Relaxed structures from a DFT study of these cases:
- tetrakis(dimethylamido)hafnium adsorbed on a full inhibitor layer of CF3COOH (bound by CF3COOH → C2O2F3* + ½ H2; 6.1 per nm²) on bare Cu(111)
- the reaction Hf(NMe2)4 → C8H23HfN4* + H* (by C-H scission; Hf(NMe2)4 = tetrakis(dimethylamido)hafnium) at a full inhibitor layer of CF3COOH (bound by CF3COOH → C2O2F3* + ½ H2; 6.1 per nm²) on bare Cu(111)
- the reaction [C2F3O2]* + Hf(NMe2)4 → NMe2* + [C2F3O2]Hf(NMe2)3* (Hf(NMe2)4 = tetrakis(dimethylamido)hafnium) at a full inhibitor layer of CF3COOH (bound by CF3COOH → C2O2F3* + ½ H2; 6.1 per nm²) on bare Cu(111)
- the reaction Hf(NMe2)4 → Hf(NMe2)3* + NMe2* (Hf(NMe2)4 = tetrakis(dimethylamido)hafnium) at a full inhibitor layer of CF3COOH (bound by CF3COOH → C2O2F3* + ½ H2; 6.1 per nm²) on bare Cu(111)
- tetrakis(dimethylamido)hafnium adsorbed on a full inhibitor layer of CF3COOH (bound by CF3COOH → C2O2F3* + ½ H2; 6.1 per nm²), less one molecule per cell, on bare Cu(111)
- the reaction Hf(NMe2)4 → C8H23HfN4* + H* (by C-H scission; Hf(NMe2)4 = tetrakis(dimethylamido)hafnium) at a full inhibitor layer of CF3COOH (bound by CF3COOH → C2O2F3* + ½ H2; 6.1 per nm²), less one molecule per cell, on bare Cu(111)

They can include metastable forms and reference structures, such as a clean host or a free molecule. Learned potentials proposed many of the starting structures, and made any amorphous part.

A slab (C24Cu108F24H24HfN4O16), relaxed in r2SCAN+rVV10 with the first 54 atoms held:
201
Lattice="13.0813 0 0 -6.5407 11.3288 0 0 0 30" pbc="T T F"
Cu 2.907 0 6
Cu 7.267 0 6
Cu 11.628 0 6
Cu 0.727 1.259 6
Cu 5.087 1.259 6
Cu 9.448 1.259 6
Cu -1.454 2.518 6
Cu 2.907 2.518 6
Cu 7.267 2.518 6
Cu 0.727 3.776 6
Cu 5.087 3.776 6
Cu 9.448 3.776 6
Cu -1.454 5.035 6
Cu 2.907 5.035 6
Cu 7.267 5.035 6
Cu -3.634 6.294 6
Cu 0.727 6.294 6
Cu 5.087 6.294 6
Cu -1.454 7.553 6
Cu 2.907 7.553 6
Cu 7.267 7.553 6
Cu -3.634 8.811 6
Cu 0.727 8.811 6
Cu 5.087 8.811 6
Cu -5.814 10.07 6
Cu -1.453 10.07 6
Cu 2.907 10.07 6
Cu 1.454 0 8.056
Cu 5.814 0 8.056
Cu 10.174 0 8.056
Cu -0.727 1.259 8.056
Cu 3.634 1.259 8.056
Cu 7.994 1.259 8.056
Cu 1.454 2.518 8.056
Cu 5.814 2.518 8.056
Cu 10.174 2.518 8.056
Cu -0.727 3.776 8.056
Cu 3.634 3.776 8.056
Cu 7.994 3.776 8.056
Cu -2.907 5.035 8.056
Cu 1.454 5.035 8.056
Cu 5.814 5.035 8.056
Cu -0.727 6.294 8.056
Cu 3.634 6.294 8.056
Cu 7.994 6.294 8.056
Cu -2.907 7.553 8.056
Cu 1.454 7.553 8.056
Cu 5.814 7.553 8.056
Cu -5.087 8.811 8.056
Cu -0.727 8.811 8.056
Cu 3.634 8.811 8.056
Cu -2.907 10.07 8.056
Cu 1.454 10.07 8.056
Cu 5.814 10.07 8.056
Cu -2.178 6.27 10.042
Cu 10.898 1.237 10.148
Cu 2.158 1.271 10.114
Cu 6.547 1.272 10.105
Cu -0.006 2.495 10.146
Cu 4.348 2.488 10.095
Cu 10.91 3.733 10.078
Cu 2.171 3.764 10.147
Cu 6.554 3.761 10.096
Cu -0.003 5.022 10.137
Cu 4.337 5.039 10.088
Cu 8.696 5.01 10.087
Cu 6.524 6.266 10.088
Cu 0.003 7.534 10.105
Cu 4.327 7.544 10.085
Cu 8.727 7.509 10.069
Cu -2.177 8.812 10.075
Cu 2.149 8.779 10.109
Cu 6.535 8.812 10.092
Cu -4.386 10.057 10.069
Cu -0.015 10.054 10.132
Cu 4.361 10.056 10.094
Cu -2.173 11.312 10.083
Cu 2.153 11.328 10.098
Cu 8.73 2.496 10.151
Cu 2.167 6.277 10.172
Cu 6.528 11.315 10.154
Cu 5.092 3.775 12.026
Cu -1.503 7.53 12.05
Cu 7.324 7.525 12.043
Cu 2.866 10.053 12.039
Cu -3.636 11.29 12.026
Cu 5.089 1.245 12.108
Cu 9.458 3.793 12.115
Cu -1.507 5.046 12.098
Cu 5.086 6.3 12.093
Cu 9.45 6.277 12.147
Cu -3.652 8.742 12.056
Cu 5.104 8.782 12.084
Cu 0.698 11.322 12.129
Cu 0.74 1.21 12.184
Cu 9.411 1.226 12.188
Cu 2.944 2.474 12.18
Cu 11.607 2.49 12.172
Cu 7.271 2.57 12.186
Cu 0.72 3.77 12.161
Cu 2.934 5.039 12.184
Cu 7.232 5.067 12.176
Cu 0.673 6.299 12.193
Cu 2.871 7.588 12.187
Cu 0.668 8.834 12.182
Cu -5.771 10.001 12.189
Cu -1.573 9.997 12.171
Cu 5.066 11.252 12.182
H 10.162 5.045 13.096
O 6.077 0.535 13.827
O 5.35 7.595 13.854
O 9.406 0.855 14.142
O 3.293 2.612 14.15
O 0.548 3.792 14.125
O 3.309 4.87 14.135
O 0.459 6.548 14.15
O 0.891 1.003 14.154
O -1.448 2.742 14.154
O 7.435 2.797 14.177
O 7.136 5.029 14.202
O 3.145 7.777 14.229
O 0.58 8.8 14.187
O -5.476 10.085 14.18
O 4.802 11.028 14.156
O -1.868 10.178 14.288
C 4.32 7.663 14.594
C -1.068 11.067 14.608
C 10.351 0.253 14.688
C -0.481 3.346 14.669
C 3.345 3.742 14.679
C 7.398 3.918 14.713
C 0.521 7.664 14.707
C -5.492 11.223 14.7
H -4.209 8.096 14.929
H 9.043 6.353 15.261
H 7.487 7.146 15.51
C 8.562 7.278 15.582
C 5.817 0.005 16.09
C 4.639 7.582 16.099
C 10.252 0.089 16.22
C -0.639 3.684 16.162
C 3.585 3.763 16.202
C 7.87 3.923 16.19
F 9.207 3.985 16.217
C 0.443 7.609 16.249
H -2.886 9.033 16.246
C -5.174 11.286 16.209
F 7.132 0.072 16.258
F -1.292 4.865 16.251
F 5.313 6.448 16.34
F 4.924 3.775 16.412
F -3.832 11.304 16.366
F 5.281 1.171 16.466
F 5.43 8.602 16.462
F 3.08 10.26 16.485
F -0.871 7.556 16.605
F 1.026 6.525 16.743
F 11.459 0.03 16.792
F 0.876 1.042 16.794
F 9.569 1.076 16.796
F 3.088 2.697 16.817
F -1.368 2.771 16.811
F 0.524 3.811 16.792
F 3.077 4.852 16.773
F 0.97 8.679 16.831
F 7.476 2.874 16.884
F 7.419 5.038 16.858
F 3.555 7.596 16.863
F -5.63 10.211 16.867
F -1.203 10.387 16.909
N -4.12 7.557 16.967
C -3.263 8.488 17.105
H -2.895 8.742 18.093
H -2.161 4.129 18.594
H 4.563 5.43 18.624
H 6.035 4.471 18.73
H -2.211 5.875 18.833
Hf 8.205 6.516 18.88
H 8.984 2.747 19.228
C 5.47 5.268 19.215
H -5.286 9.4 19.167
C -2.514 4.912 19.269
N 6.247 6.494 19.324
H 4.557 7.755 19.315
N 9.123 4.84 19.445
H -3.757 9.981 19.822
C 8.698 3.544 19.927
C 5.444 7.543 19.926
H 6.01 8.468 20.029
C -4.588 9.282 20
H 7.615 3.516 20.054
N -4.114 7.914 20.109
H -1.987 4.808 20.227
H 5.167 4.911 20.21
H 9.159 3.318 20.898
H 5.095 7.247 20.925
H -5.099 9.606 20.916
H -2.256 8.404 20.992
C -3.14 7.775 21.172
H -2.814 6.74 21.263
H -3.566 8.081 22.138

A slab (C16Cu108F24O16), relaxed in r2SCAN+rVV10 with the first 54 atoms held:
164
Lattice="13.0813 0 0 -6.5407 11.3288 0 0 0 25" pbc="T T F"
Cu 2.907 0 6
Cu 7.267 0 6
Cu 11.628 0 6
Cu 0.727 1.259 6
Cu 5.087 1.259 6
Cu 9.448 1.259 6
Cu -1.454 2.518 6
Cu 2.907 2.518 6
Cu 7.267 2.518 6
Cu 0.727 3.776 6
Cu 5.087 3.776 6
Cu 9.448 3.776 6
Cu -1.454 5.035 6
Cu 2.907 5.035 6
Cu 7.267 5.035 6
Cu -3.634 6.294 6
Cu 0.727 6.294 6
Cu 5.087 6.294 6
Cu -1.454 7.553 6
Cu 2.907 7.553 6
Cu 7.267 7.553 6
Cu -3.634 8.811 6
Cu 0.727 8.811 6
Cu 5.087 8.811 6
Cu -5.814 10.07 6
Cu -1.453 10.07 6
Cu 2.907 10.07 6
Cu 1.454 0 8.056
Cu 5.814 0 8.056
Cu 10.174 0 8.056
Cu -0.727 1.259 8.056
Cu 3.634 1.259 8.056
Cu 7.994 1.259 8.056
Cu 1.454 2.518 8.056
Cu 5.814 2.518 8.056
Cu 10.174 2.518 8.056
Cu -0.727 3.776 8.056
Cu 3.634 3.776 8.056
Cu 7.994 3.776 8.056
Cu -2.907 5.035 8.056
Cu 1.454 5.035 8.056
Cu 5.814 5.035 8.056
Cu -0.727 6.294 8.056
Cu 3.634 6.294 8.056
Cu 7.994 6.294 8.056
Cu -2.907 7.553 8.056
Cu 1.454 7.553 8.056
Cu 5.814 7.553 8.056
Cu -5.087 8.811 8.056
Cu -0.727 8.811 8.056
Cu 3.634 8.811 8.056
Cu -2.907 10.07 8.056
Cu 1.454 10.07 8.056
Cu 5.814 10.07 8.056
Cu 2.157 1.269 10.123
Cu 6.544 1.274 10.117
Cu 4.346 2.49 10.102
Cu 8.716 2.481 10.13
Cu 10.91 3.734 10.08
Cu 6.55 3.766 10.101
Cu 0.017 5.015 10.119
Cu 4.337 5.039 10.094
Cu 8.701 5.013 10.085
Cu -2.181 6.264 10.061
Cu 6.523 6.269 10.091
Cu 0.001 7.535 10.107
Cu 4.323 7.542 10.089
Cu 8.708 7.528 10.066
Cu -2.178 8.807 10.079
Cu 2.149 8.78 10.113
Cu 6.531 8.808 10.093
Cu -4.381 10.056 10.076
Cu -0.015 10.054 10.135
Cu 4.359 10.055 10.096
Cu -2.176 11.318 10.086
Cu 2.15 11.325 10.106
Cu 10.897 1.241 10.15
Cu -0.006 2.49 10.157
Cu 2.171 3.761 10.152
Cu 2.167 6.274 10.176
Cu 6.525 11.317 10.15
Cu 5.099 3.785 12.04
Cu 2.86 10.053 12.05
Cu -3.64 11.292 12.041
Cu 5.092 1.252 12.121
Cu 9.458 3.784 12.065
Cu -1.5 5.033 12.065
Cu 5.094 6.288 12.1
Cu 9.456 6.274 12.1
Cu -1.511 7.505 12.072
Cu 7.318 7.529 12.069
Cu -3.655 8.739 12.078
Cu 5.091 8.789 12.089
Cu -1.574 9.989 12.148
Cu 0.697 11.324 12.15
Cu 0.729 1.206 12.206
Cu 9.401 1.235 12.188
Cu 2.943 2.472 12.185
Cu 11.589 2.515 12.188
Cu 7.266 2.585 12.197
Cu 0.717 3.763 12.175
Cu 2.932 5.032 12.192
Cu 7.276 5.077 12.168
Cu 0.67 6.287 12.192
Cu 2.866 7.581 12.189
Cu 0.665 8.826 12.184
Cu 7.299 10 12.162
Cu 5.058 11.267 12.175
O 6.091 0.553 13.813
O 5.348 7.554 13.786
O 9.381 0.862 14.121
O 3.312 2.598 14.127
O -1.48 2.804 14.141
O 7.381 2.888 14.142
O 0.562 3.75 14.124
O 3.336 4.851 14.12
O 7.397 5.137 14.144
O 0.442 6.522 14.122
O -5.495 10.012 14.112
O 4.763 11.018 14.116
O 0.896 0.929 14.152
O 3.156 7.74 14.199
O 0.568 8.767 14.164
O -1.867 10.186 14.163
C 4.333 7.619 14.56
C -1.079 11.057 14.556
C 10.319 0.243 14.667
C -0.478 3.339 14.678
C 3.373 3.724 14.672
C 7.503 4.009 14.683
C 0.493 7.635 14.695
C -5.486 11.132 14.676
F 9.314 3.92 16.126
C 4.675 7.551 16.063
C -0.789 11.24 16.062
C 10.22 0.046 16.197
C -0.598 3.615 16.193
C 3.625 3.738 16.197
C 7.968 3.985 16.159
C 0.375 7.573 16.236
C -5.119 11.143 16.178
F -1.225 4.794 16.337
F 5.384 6.446 16.3
F -3.778 11.229 16.253
F 0.527 11.275 16.257
F 4.963 3.742 16.378
F 5.423 8.608 16.385
F 3.05 10.207 16.411
F 5.239 1.076 16.465
F -0.932 7.537 16.546
F 0.956 6.48 16.716
F 0.904 0.868 16.802
F 9.534 1.014 16.782
F -1.317 2.681 16.808
F 3.124 2.668 16.793
F 7.512 2.925 16.811
F 0.591 3.694 16.776
F 3.127 4.826 16.766
F 7.622 5.085 16.815
F 3.588 7.542 16.817
F 0.92 8.634 16.818
F -5.499 10.037 16.8
F -1.314 10.264 16.787
F 4.888 11.302 16.752
